Relaxed structures: P4/mmm FePd(100) on Pnnm PtO2(100)

3 cells of FePd(100) on 2 of PtO2(100), with [011] along [010]; the film is strained by −1.1% and −4.3% in the plane and +2.9% along its normal. The learned potential PET-MAD placed the film on the substrate, for up to three pairs of terminations. DFT then relaxed up to 6 Å on each side of the interface, with the rest of the substrate held and the rest of the film rigid, and the same atoms of each slab alone.

The interface (15 Fe, 40 O, 15 Pd and 20 Pt atoms), relaxed in r2SCAN+rVV10:
90
Lattice="0 4.5249 0 -6.3087 0 0 0 0 50.4" pbc="T T F"
O -3.154 1.444 7.316
O 0 1.444 7.316
Pt -4.734 2.271 8.162
Pt -1.58 2.271 8.162
O -3.156 3.373 8.779
O -0.002 3.373 8.779
O -4.73 1.1 9.754
O -1.576 1.1 9.754
Pt -6.308 4.524 10.395
Pt -3.154 4.524 10.395
O -4.73 3.445 11.047
O -1.576 3.445 11.047
O -6.307 1.188 12.009
O -3.153 1.188 12.009
Pt -4.731 2.262 12.654
Pt -1.577 2.262 12.654
O -3.154 3.347 13.283
O 0 3.347 13.283
O -4.731 1.085 14.275
O -1.577 1.085 14.275
Pt -3.154 0 14.905
Pt 0 0 14.905
O -4.731 3.44 15.534
O -1.577 3.44 15.534
O -3.154 1.178 16.526
O 0 1.178 16.526
Pt -4.731 2.262 17.155
Pt -1.577 2.262 17.155
O -3.154 3.347 17.785
O 0 3.347 17.785
O -4.731 1.085 18.777
O -1.577 1.085 18.777
Pt -3.154 0 19.406
Pt 0 0 19.406
O -4.731 3.44 20.035
O -1.577 3.44 20.035
O -3.154 1.178 21.028
O 0 1.178 21.028
Pt -4.731 2.262 21.657
Pt -1.577 2.262 21.657
O -3.154 3.347 22.286
O 0 3.347 22.286
O -4.731 1.085 23.278
O -1.577 1.085 23.278
Pt -3.154 0.005 23.9
Pt 0 0.003 23.899
O -4.723 3.44 24.506
O -1.586 3.436 24.506
O -3.156 1.169 25.531
O -0.002 1.191 25.501
Pt -4.73 2.285 26.123
Pt -1.582 2.286 26.123
O 0.001 3.338 26.727
O -3.155 3.275 26.869
O -4.783 1.21 27.806
O -1.55 1.261 27.846
Pt -0.026 0.091 28.428
Pt -3.166 0.261 28.523
O -4.662 3.597 29.251
O -1.651 3.738 29.348
Fe -3.603 2.159 30.238
Fe -1.376 0.702 30.578
Fe -5.62 3.893 30.892
Pd -3.478 0.188 32.02
Pd -5.634 1.625 32.013
Pd -1.585 2.909 31.956
Fe -1.4 0.771 33.403
Fe -3.581 2.372 33.4
Fe -5.668 3.855 33.419
Pd -3.543 0.082 34.783
Pd -5.648 1.589 34.797
Pd -1.458 3.07 34.775
Fe -1.445 0.824 36.142
Fe -3.548 2.332 36.142
Fe -5.651 3.84 36.142
Pd -3.548 0.07 37.532
Pd -5.651 1.578 37.532
Pd -1.445 3.086 37.532
Fe -1.445 0.824 38.921
Fe -3.548 2.332 38.921
Fe -5.651 3.84 38.921
Pd -3.548 0.07 40.311
Pd -5.651 1.578 40.311
Pd -1.445 3.086 40.311
Fe -1.445 0.824 41.7
Fe -3.548 2.332 41.7
Fe -5.651 3.84 41.7
Pd -3.548 0.07 43.09
Pd -5.651 1.578 43.09
Pd -1.445 3.086 43.09

The strained slab of P4/mmm FePd(100) alone (15 Fe and 15 Pd atoms), relaxed in r2SCAN+rVV10:
30
Lattice="0 4.5249 0 -6.3087 0 0 0 0 25.6" pbc="T T F"
Fe -1.177 0.454 6.803
Fe -3.28 1.962 6.803
Fe -5.383 3.47 6.803
Pd -5.383 1.208 7.946
Pd -1.177 2.716 7.946
Pd -3.28 4.224 7.946
Fe -1.179 0.454 9.326
Fe -3.281 1.963 9.326
Fe -5.384 3.471 9.326
Pd -5.386 1.209 10.736
Pd -1.181 2.718 10.736
Pd -3.283 4.226 10.736
Fe -1.183 0.456 12.105
Fe -3.286 1.964 12.105
Fe -5.388 3.473 12.105
Pd -5.388 1.21 13.495
Pd -1.183 2.719 13.495
Pd -3.286 4.227 13.495
Fe -1.183 0.456 14.884
Fe -3.286 1.964 14.884
Fe -5.388 3.473 14.884
Pd -5.388 1.21 16.274
Pd -1.183 2.719 16.274
Pd -3.286 4.227 16.274
Fe -1.183 0.456 17.664
Fe -3.286 1.964 17.664
Fe -5.388 3.473 17.664
Pd -5.388 1.21 19.053
Pd -1.183 2.719 19.053
Pd -3.286 4.227 19.053
